Relaxed crystal structures

GdFe4P12 (Im-3), relaxed in r2SCAN:
{"group": "Im-3", "cell": {"a": 7.765}, "sites": [["Gd", "2a", 0, 0, 0], ["Fe", "8c", 0.25, 0.25, 0.25], ["P", "24g", 0, 0.1501, 0.3522]]}

GdFe6Sn6 (P6/mmm), relaxed in r2SCAN:
{"group": "P6/mmm", "cell": {"a": 5.428, "c": 9.025}, "sites": [["Gd", "1a", 0, 0, 0], ["Fe", "6i", 0.5, 0, 0.2476], ["Sn", "2c", "1/3", "2/3", 0], ["Sn", "2d", "1/3", "2/3", 0.5], ["Sn", "2e", 0, 0, 0.3384]]}

CsFe3Sb5 (P6/mmm), relaxed in r2SCAN:
{"group": "P6/mmm", "cell": {"a": 5.451, "c": 9.625}, "sites": [["Cs", "1a", 0, 0, 0], ["Fe", "3g", 0.5, 0, 0.5], ["Sb", "1b", 0, 0, 0.5], ["Sb", "4h", "1/3", "2/3", 0.2739]]}

Zr14Nb2Fe3 (P6/mmm), relaxed in r2SCAN:
{"group": "P6/mmm", "cell": {"a": 5.05, "c": 17.779}, "sites": [["Fe", "3f", 0.5, 0, 0], ["Nb", "2e", 0, 0, 0.0743], ["Zr", "4h", "1/3", "2/3", 0.1405], ["Zr", "2e", 0, 0, 0.2359], ["Zr", "4h", "1/3", "2/3", 0.3226], ["Zr", "2e", 0, 0, 0.4116], ["Zr", "2d", "1/3", "2/3", 0.5]]}

BaFe3Ge5 (P6/mmm), relaxed in r2SCAN:
{"group": "P6/mmm", "cell": {"a": 4.933, "c": 8.532}, "sites": [["Ba", "1a", 0, 0, 0], ["Fe", "3g", 0.5, 0, 0.5], ["Ge", "1b", 0, 0, 0.5], ["Ge", "4h", "1/3", "2/3", 0.2516]]}

Ba6Fe3Ge5Te5 (R-3m), relaxed in r2SCAN:
{"group": "R-3m", "cell": {"a": 4.952, "c": 87.416}, "sites": [["Fe", "9e", 0.5, 0, 0], ["Ge", "3a", 0, 0, 0], ["Ge", "6c", 0, 0, 0.3093], ["Ge", "6c", 0, 0, 0.3576], ["Ba", "6c", 0, 0, 0.0488], ["Te", "6c", 0, 0, 0.2607], ["Ba", "6c", 0, 0, 0.4295], ["Te", "6c", 0, 0, 0.1196], ["Ba", "6c", 0, 0, 0.1902], ["Te", "3b", 0, 0, 0.5]]}

Ba6Fe3Ge5Te5 (R-3m), relaxed in PBE:
{"group": "R-3m", "cell": {"a": 4.93, "c": 87.87}, "sites": [["Fe", "9e", 0.5, 0, 0], ["Ge", "3a", 0, 0, 0], ["Ge", "6c", 0, 0, 0.3094], ["Ge", "6c", 0, 0, 0.3575], ["Ba", "6c", 0, 0, 0.049], ["Te", "6c", 0, 0, 0.2606], ["Ba", "6c", 0, 0, 0.4295], ["Te", "6c", 0, 0, 0.1197], ["Ba", "6c", 0, 0, 0.1902], ["Te", "3b", 0, 0, 0.5]]}

Ba6Fe3Ge5Po5 (R-3m), relaxed in r2SCAN:
{"group": "R-3m", "cell": {"a": 4.99, "c": 89.132}, "sites": [["Fe", "9e", 0.5, 0, 0], ["Ge", "3a", 0, 0, 0], ["Ge", "6c", 0, 0, 0.3098], ["Ge", "6c", 0, 0, 0.357], ["Ba", "6c", 0, 0, 0.0474], ["Po", "6c", 0, 0, 0.2617], ["Ba", "6c", 0, 0, 0.4287], ["Po", "6c", 0, 0, 0.1191], ["Ba", "6c", 0, 0, 0.1904], ["Po", "3b", 0, 0, 0.5]]}
